Relaxed structures: R3m MoS2(0001) on P63/mmc BN(0001)

4 cells of MoS2(0001) on 7 of BN(0001), with [11-20] along [5-4-10]; the film is strained by +4.2% and +4.2% in the plane and −1.8% along its normal. The learned potential PET-MAD placed the film on the substrate, for up to three pairs of terminations. DFT then relaxed up to 6 Å on each side of the interface, with the rest of the substrate held and the rest of the film rigid, and the same atoms of each slab alone.

The strained slab of R3m MoS2(0001) alone (16 Mo and 32 S atoms), relaxed in r2SCAN+rVV10:
48
Lattice="-1.2511 6.5011 0 -5.0046 -4.3341 0 0 0 34.56" pbc="T T F"
S -4.96 -0.954 6.667
S -2.458 1.213 6.667
S -5.586 2.296 6.667
S -3.084 4.463 6.667
Mo -3.709 -2.399 8.181
Mo -1.207 -0.232 8.181
Mo -4.335 0.851 8.181
Mo -1.833 3.018 8.181
S -4.96 -0.954 9.694
S -2.458 1.213 9.694
S -5.586 2.296 9.694
S -3.084 4.463 9.694
S -3.082 -0.593 12.72
S -0.579 1.574 12.72
S -3.707 2.657 12.72
S -1.205 4.824 12.72
Mo -4.96 -0.954 14.239
Mo -2.458 1.213 14.239
Mo -5.586 2.296 14.239
Mo -3.083 4.464 14.239
S -3.083 -0.594 15.757
S -0.581 1.573 15.757
S -3.709 2.657 15.757
S -1.207 4.824 15.757
S -3.707 -2.399 18.808
S -1.205 -0.232 18.808
S -4.333 0.851 18.808
S -1.831 3.018 18.808
Mo -3.083 -0.593 20.327
Mo -0.581 1.574 20.327
Mo -3.709 2.658 20.327
Mo -1.206 4.825 20.327
S -3.709 -2.4 21.845
S -1.206 -0.233 21.845
S -4.334 0.851 21.845
S -1.832 3.018 21.845
S -4.955 -0.948 24.863
S -2.453 1.219 24.863
S -5.581 2.303 24.863
S -3.079 4.47 24.863
Mo -3.706 -2.394 26.381
Mo -1.204 -0.227 26.381
Mo -4.332 0.856 26.381
Mo -1.83 3.023 26.381
S -4.957 -0.949 27.898
S -2.455 1.218 27.898
S -5.583 2.301 27.898
S -3.08 4.468 27.898
